Relaxed point defects in CdHg2STe2 (Imm2)

Each is one defect in a periodic cell, named by the atoms that it adds and removes. Nearby atoms may have rearranged, and its site needn't be the most stable one. Unless it was free, the lattice is the bulk crystal's, which may come from another functional.

Cd in place of one Te atom (Cd9Hg16S8Te15, charge -4), relaxed in r2SCAN+rVV10:
48
Lattice="8.9302 0 -6.2694 -8.9302 0 -6.2694 0 13.4055 0" pbc="T T T"
Hg 0.175 8.755 -11.288
Te -0.055 11.534 -10.713
S -0.088 6.211 -10.612
Hg -1.22 1.049 -10.202
Cd -0.598 3.771 -9.879
Hg 1.503 1.984 -9.373
Cd 2.135 6.634 -9.319
Cd -2.253 6.734 -9.248
Hg 2.223 11.527 -9
Hg -2.419 11.543 -8.927
S 6.607 0.039 -7.674
S -6.598 0.08 -7.672
Te 2.239 8.966 -7.651
Te -6.775 4.707 -7.624
Te -6.912 8.939 -7.565
Te -2.203 9.007 -7.587
Te -2.34 4.455 -7.545
Te 2.358 4.494 -7.492
Te 6.884 4.686 -7.509
Te 7.003 8.925 -7.524
S 2.263 0.096 -7.416
S -2.254 0.158 -7.435
Hg -8.727 2.874 -6.279
Cd -4.472 0.122 -6.21
Cd -0.02 0.064 -6.213
Cd 4.496 0.216 -6.167
Hg -4.582 8.717 -6.067
Hg 4.622 8.751 -6.112
Hg -0.009 4.676 -6.016
Hg 0.06 8.853 -5.861
Hg -4.628 4.523 -5.835
Hg 4.61 4.53 -5.843
Te 4.488 11.22 -4.567
Te -4.549 11.189 -4.528
Te -0.033 2.264 -4.419
S -4.532 6.749 -4.394
S -0.022 6.752 -4.412
S 4.527 6.796 -4.421
Te 0.002 11.275 -4.411
Te -4.713 2.179 -4.303
Te 4.861 2.236 -4.235
Cd 2.281 6.841 -3.18
Cd -2.302 6.786 -3.097
Hg 2.397 2.344 -2.997
Hg -2.364 2.35 -2.783
Hg -2.353 11.246 -2.77
Hg 2.34 11.314 -2.739
Cd 0.013 0.151 -0.236

Cd in place of one Te atom (Cd9Hg16S8Te15, charge -3, atomic moments summing to 0.6 μB), relaxed in r2SCAN+rVV10:
48
Lattice="8.9302 0 -6.2694 -8.9302 0 -6.2694 0 13.4055 0" pbc="T T T"
Hg 0.034 8.768 -11.62
Te -0.08 11.429 -10.749
S -0.057 6.397 -10.583
Hg -0.943 1.055 -10.026
Cd -0.378 3.893 -9.828
Cd 2.175 6.686 -9.312
Cd -2.269 6.746 -9.227
Hg 1.675 2.143 -9.102
Hg 2.189 11.5 -9.039
Hg -2.397 11.498 -8.946
S 6.602 0.029 -7.663
Te -6.806 4.603 -7.668
S -6.656 0.071 -7.632
Te -2.335 4.399 -7.62
Te 6.827 4.65 -7.572
Te -6.882 8.885 -7.581
Te 6.886 8.906 -7.577
Te -2.233 9.011 -7.568
Te 2.233 8.991 -7.643
S -2.273 0.138 -7.476
S 2.227 0.092 -7.448
Te 2.374 4.59 -7.408
Cd -4.483 0.114 -6.231
Cd -0.065 0.07 -6.216
Cd 4.472 0.178 -6.189
Hg -8.86 2.946 -6.23
Hg -0.073 4.653 -5.996
Hg -4.583 8.771 -6.017
Hg 4.57 8.772 -6.047
Hg -4.641 4.582 -5.911
Hg 0.038 8.835 -5.884
Hg 4.654 4.504 -5.776
Te -4.547 11.223 -4.516
Te 4.452 11.222 -4.535
Te -4.73 2.217 -4.363
Te 0.016 2.248 -4.413
S -4.535 6.738 -4.426
S -0.032 6.743 -4.423
S 4.523 6.776 -4.409
Te 0.007 11.263 -4.436
Te 4.96 2.166 -4.263
Cd 2.263 6.763 -3.189
Cd -2.305 6.753 -3.14
Hg 2.488 2.239 -2.966
Hg -2.371 2.274 -2.806
Hg -2.313 11.286 -2.801
Hg 2.282 11.312 -2.717
Cd -0.036 0.183 -0.161

Hg in place of one S atom (Cd16Hg33S15Te32, charge +2), relaxed in r2SCAN+rVV10:
96
Lattice="8.9302 0 -12.5389 8.9302 0 12.5389 8.9302 -13.4055 0" pbc="T T T"
S 13.22 -6.701 -10.749
Hg 15.561 -11.41 -9.087
Cd 15.075 -6.699 -9.111
Hg 11.134 -2.082 -9.045
Te 15.661 -8.953 -7.634
Te 11.154 -4.502 -7.596
S 6.703 -0.017 -7.53
S 11.164 -0.016 -7.525
Cd 4.466 -0.001 -6.261
Cd 8.932 -0.033 -6.249
Cd 13.396 0 -6.247
Hg 13.407 -8.787 -5.939
Hg 17.854 -8.767 -5.873
Hg 8.924 -4.627 -5.906
Hg 13.398 -4.616 -5.932
Te 13.411 -11.211 -4.498
Te 17.862 -11.226 -4.511
Te 8.931 -2.206 -4.453
Te 13.409 -2.196 -4.486
S 8.931 -6.703 -4.401
S 13.404 -6.704 -4.438
S 17.862 -6.703 -4.397
Cd 11.169 -6.703 -3.174
Cd 15.617 -6.702 -3.137
Hg 11.185 -11.351 -2.824
Hg 15.636 -11.367 -2.814
Hg 20.081 -11.371 -2.808
Hg 6.67 -2.053 -2.826
Hg 11.183 -2.068 -2.81
Hg 15.637 -2.035 -2.807
Te 11.262 -8.883 -1.366
Te 15.664 -8.917 -1.4
Te 20.06 -8.916 -1.401
Te 6.596 -4.521 -1.366
Te 11.257 -4.53 -1.357
Te 15.662 -4.49 -1.399
S 11.161 -13.394 -1.281
S 24.565 -13.388 -1.275
S 6.701 -0.013 -1.279
S 11.157 -0.016 -1.276
Cd 17.859 -13.364 -0.003
Hg 8.933 -9.22 0.03
Hg 8.923 -4.186 0.033
Cd 4.466 0 -0.019
Cd 13.396 0 -0.02
Cd 17.865 -0.042 -0.003
Hg 13.496 -8.839 0.341
Hg 17.863 -8.783 0.324
Hg 4.363 -4.57 0.343
Hg 13.499 -4.566 0.347
Hg 17.862 -4.623 0.324
Hg 22.217 -8.838 0.352
Te 8.939 -11.29 1.848
Te 13.433 -11.235 1.782
Te 17.86 -11.193 1.781
Te 22.289 -11.236 1.785
S 13.574 -6.705 1.786
S 17.868 -6.703 1.809
Te 4.425 -2.171 1.782
Te 13.428 -2.169 1.784
Te 17.859 -2.213 1.781
Te 8.917 -2.115 1.849
Hg 8.928 -6.698 1.883
Cd 15.738 -6.704 3.18
Cd 19.992 -6.702 3.194
Cd 11.723 -6.707 3.426
Hg 11.244 -11.404 3.466
Hg 15.653 -11.321 3.494
Hg 20.066 -11.322 3.493
Hg 15.651 -2.086 3.492
Hg 6.609 -1.999 3.468
Hg 11.225 -1.997 3.451
Te 11.129 -8.953 4.913
Te 15.638 -8.899 4.938
Te 20.088 -8.902 4.943
Te 6.728 -4.452 4.915
Te 11.126 -4.455 4.904
Te 15.634 -4.509 4.936
S 15.628 -13.387 5.014
S 20.089 -13.39 5.01
Cd 17.86 -13.373 6.291
Hg 13.392 -8.789 6.601
Hg 17.86 -8.78 6.634
Hg 13.384 -4.621 6.593
Hg 8.933 -4.639 6.665
Te 8.927 -2.18 8.028
Te 13.378 -2.198 8.038
Te 13.379 -11.209 8.05
Te 17.856 -11.2 8.086
S 13.391 -6.702 8.098
Cd 11.179 -6.703 9.399
Cd 15.623 -6.702 9.367
Hg 15.602 -11.338 9.728
Hg 11.153 -2.04 9.722
Te 11.129 -4.49 11.137
Te 15.528 -8.875 11.183
